Relaxed structures: Fm-3m VN(100) on P4/nmm ThOS(001)

2 cells of VN(100) on 1 of ThOS(001), with [010] along [100]; the film is strained by −3.2% and −3.2% in the plane and +2.1% along its normal. The learned potential PET-MAD placed the film on the substrate, for up to three pairs of terminations. DFT then relaxed up to 6 Å on each side of the interface, with the rest of the substrate held and the rest of the film rigid, and the same atoms of each slab alone.

The interface (12 N, 8 O, 8 S, 8 Th and 12 V atoms), relaxed in r2SCAN+rVV10:
48
Lattice="3.9669 0 0 0 3.9669 0 0 0 51.84" pbc="T T F"
S 1.977 0.003 6.8
Th 3.966 1.981 7.929
O 0.002 0 9.259
O 1.986 1.984 9.26
Th 1.984 0.002 10.6
S 0 1.983 11.687
S 1.983 0 13.563
Th 0 1.983 14.651
O 0 0 16.002
O 1.983 1.983 16.002
Th 1.983 0 17.353
S 0 1.983 18.44
S 1.983 0 20.316
Th 0 1.983 21.404
O 0 0 22.755
O 1.983 1.983 22.755
Th 1.983 0 24.106
S 0 1.983 25.193
S 1.983 0 27.069
Th 0.001 1.983 28.108
O 0.001 0 29.508
O 1.986 1.983 29.508
Th 1.984 0 30.811
S 0.005 1.983 32.001
N 0.018 0.001 34.478
N 1.995 1.984 34.477
V 0.012 1.984 34.578
V 2.006 0.001 34.768
V 3.938 0.002 36.534
V 2.025 1.986 36.535
N 1.965 0.003 36.689
N 0.031 1.985 36.674
N 2.013 1.986 38.715
N 3.961 3.964 38.717
V 1.968 0.003 38.925
V 0.044 1.975 38.942
V 0.003 0.013 40.871
N 1.987 0.013 40.871
N 0.003 1.997 40.871
V 1.987 1.997 40.871
N 0.005 0.008 42.926
N 1.989 1.991 42.926
V 1.987 0.007 43.1
V 0.004 1.991 43.1
V 0.001 0.015 44.902
V 1.984 1.999 44.902
N 1.987 0.016 45.184
N 0.004 1.999 45.184

The strained slab of Fm-3m VN(100) alone (12 N and 12 V atoms), relaxed in r2SCAN+rVV10:
24
Lattice="3.9669 0 0 0 3.9669 0 0 0 24" pbc="T T F"
N 2.081 1.902 6.616
N 0.121 3.888 6.616
V 0.093 1.905 6.924
V 2.109 3.884 6.922
V 2.175 1.916 8.73
V 0.031 3.884 8.731
N 0.172 1.902 8.872
N 2.034 3.896 8.871
N 2.134 1.903 10.892
N 0.072 3.882 10.89
V 0.172 1.896 11.091
V 2.034 3.886 11.092
N 0.113 1.9 13.036
V 2.096 1.9 13.036
V 0.113 3.883 13.036
N 2.096 3.883 13.036
N 2.098 1.894 15.091
N 0.115 3.878 15.091
V 0.114 1.894 15.264
V 2.097 3.877 15.264
V 2.094 1.902 17.066
V 0.111 3.885 17.066
N 0.114 1.903 17.348
N 2.097 3.886 17.348
